Relaxed structures: NaGaGeO4

In NaGaGeO4, every Ga atom was replaced by Al, Sc or In. Each began in the structure of NaGaGeO4, and the atoms and the lattice relaxed within its symmetry.

NaGaGeO4 (I-4), relaxed in r2SCAN+rVV10 (our DFT code):
{"group": "I-4", "cell": {"a": 5.092, "c": 7.52}, "sites": [["Ga", "2d", 0, 0.5, 0.75], ["Ge", "2b", 0, 0, 0.5], ["Na", "2a", 0, 0, 0], ["O", "8g", 0.1649, 0.2409, 0.6238]]}

NaGaGeO4 (I-4), relaxed in SCAN+rVV10 (VASP):
{"group": "I-4", "cell": {"a": 5.092, "c": 7.498}, "sites": [["Ga", "2d", 0, 0.5, 0.75], ["Ge", "2b", 0, 0, 0.5], ["Na", "2a", 0, 0, 0], ["O", "8g", 0.1669, 0.2411, 0.6235]]}

NaAlGeO4 (I-4), relaxed in PBEsol (our DFT code):
{"group": "I-4", "cell": {"a": 5.066, "c": 7.673}, "sites": [["Al", "2d", 0, 0.5, 0.75], ["Ge", "2b", 0, 0, 0.5], ["Na", "2a", 0, 0, 0], ["O", "8g", 0.148, 0.2505, 0.6249]]}

NaAlGeO4 (I-4), relaxed in r2SCAN+rVV10 (our DFT code):
{"group": "I-4", "cell": {"a": 5.034, "c": 7.578}, "sites": [["Al", "2d", 0, 0.5, 0.75], ["Ge", "2b", 0, 0, 0.5], ["Na", "2a", 0, 0, 0], ["O", "8g", 0.1503, 0.2499, 0.6253]]}

NaAlGeO4 (I-4), relaxed in SCAN+rVV10 (VASP):
{"group": "I-4", "cell": {"a": 5.018, "c": 7.598}, "sites": [["Al", "2d", 0, 0.5, 0.75], ["Ge", "2b", 0, 0, 0.5], ["Na", "2a", 0, 0, 0], ["O", "8g", 0.1514, 0.2508, 0.6251]]}

NaScGeO4 (I-4), relaxed in PBEsol (our DFT code):
{"group": "I-4", "cell": {"a": 5.06, "c": 8.852}, "sites": [["Ge", "2b", 0, 0, 0.5], ["Na", "2a", 0, 0, 0], ["O", "8g", 0.158, 0.2396, 0.6131], ["Sc", "2d", 0, 0.5, 0.75]]}

NaScGeO4 (I-4), relaxed in r2SCAN+rVV10 (our DFT code):
{"group": "I-4", "cell": {"a": 5.004, "c": 8.846}, "sites": [["Ge", "2b", 0, 0, 0.5], ["Na", "2a", 0, 0, 0], ["O", "8g", 0.1634, 0.2376, 0.6128], ["Sc", "2d", 0, 0.5, 0.75]]}

NaScGeO4 (I-4), relaxed in SCAN+rVV10 (VASP):
{"group": "I-4", "cell": {"a": 4.963, "c": 8.932}, "sites": [["Ge", "2b", 0, 0, 0.5], ["Na", "2a", 0, 0, 0], ["O", "8g", 0.1669, 0.2378, 0.6125], ["Sc", "2d", 0, 0.5, 0.75]]}

NaInGeO4 (I-4), relaxed in r2SCAN (our DFT code):
{"group": "I-4", "cell": {"a": 5.039, "c": 8.876}, "sites": [["Ge", "2b", 0, 0, 0.5], ["In", "2d", 0, 0.5, 0.75], ["Na", "2a", 0, 0, 0], ["O", "8g", 0.1759, 0.2315, 0.6094]]}

NaInGeO4 (I-4), relaxed in PBEsol (our DFT code):
{"group": "I-4", "cell": {"a": 5.071, "c": 8.806}, "sites": [["Ge", "2b", 0, 0, 0.5], ["In", "2d", 0, 0.5, 0.75], ["Na", "2a", 0, 0, 0], ["O", "8g", 0.1772, 0.2313, 0.6101]]}

NaInGeO4 (I-4), relaxed in r2SCAN+rVV10 (our DFT code):
{"group": "I-4", "cell": {"a": 5.015, "c": 8.786}, "sites": [["Ge", "2b", 0, 0, 0.5], ["In", "2d", 0, 0.5, 0.75], ["Na", "2a", 0, 0, 0], ["O", "8g", 0.1805, 0.2295, 0.6104]]}

NaInGeO4 (I-4), relaxed in SCAN+rVV10 (VASP):
{"group": "I-4", "cell": {"a": 4.973, "c": 8.907}, "sites": [["Ge", "2b", 0, 0, 0.5], ["In", "2d", 0, 0.5, 0.75], ["Na", "2a", 0, 0, 0], ["O", "8g", 0.182, 0.2308, 0.61]]}

NaAlGeO4 (I-4), held on the lattice of NaGaGeO4, relaxed in r2SCAN (our DFT code):
{"group": "I-4", "cell": {"a": 5.099, "c": 7.662}, "sites": [["Al", "2d", 0, 0.5, 0.75], ["Ge", "2b", 0, 0, 0.5], ["Na", "2a", 0, 0, 0], ["O", "8g", 0.1419, 0.2509, 0.6243]]}

NaAlGeO4 (I-4), held on the lattice of NaGaGeO4, relaxed in PBEsol (our DFT code):
{"group": "I-4", "cell": {"a": 5.113, "c": 7.672}, "sites": [["Al", "2d", 0, 0.5, 0.75], ["Ge", "2b", 0, 0, 0.5], ["Na", "2a", 0, 0, 0], ["O", "8g", 0.1437, 0.2508, 0.6246]]}

NaAlGeO4 (I-4), held on the lattice of NaGaGeO4, relaxed in r2SCAN+rVV10 (our DFT code):
{"group": "I-4", "cell": {"a": 5.093, "c": 7.52}, "sites": [["Al", "2d", 0, 0.5, 0.75], ["Ge", "2b", 0, 0, 0.5], ["Na", "2a", 0, 0, 0], ["O", "8g", 0.1465, 0.2499, 0.6253]]}

NaAlGeO4 (I-4), held on the lattice of NaGaGeO4, relaxed in SCAN+rVV10 (VASP):
{"group": "I-4", "cell": {"a": 5.093, "c": 7.499}, "sites": [["Al", "2d", 0, 0.5, 0.75], ["Ge", "2b", 0, 0, 0.5], ["Na", "2a", 0, 0, 0], ["O", "8g", 0.1471, 0.2507, 0.6252]]}
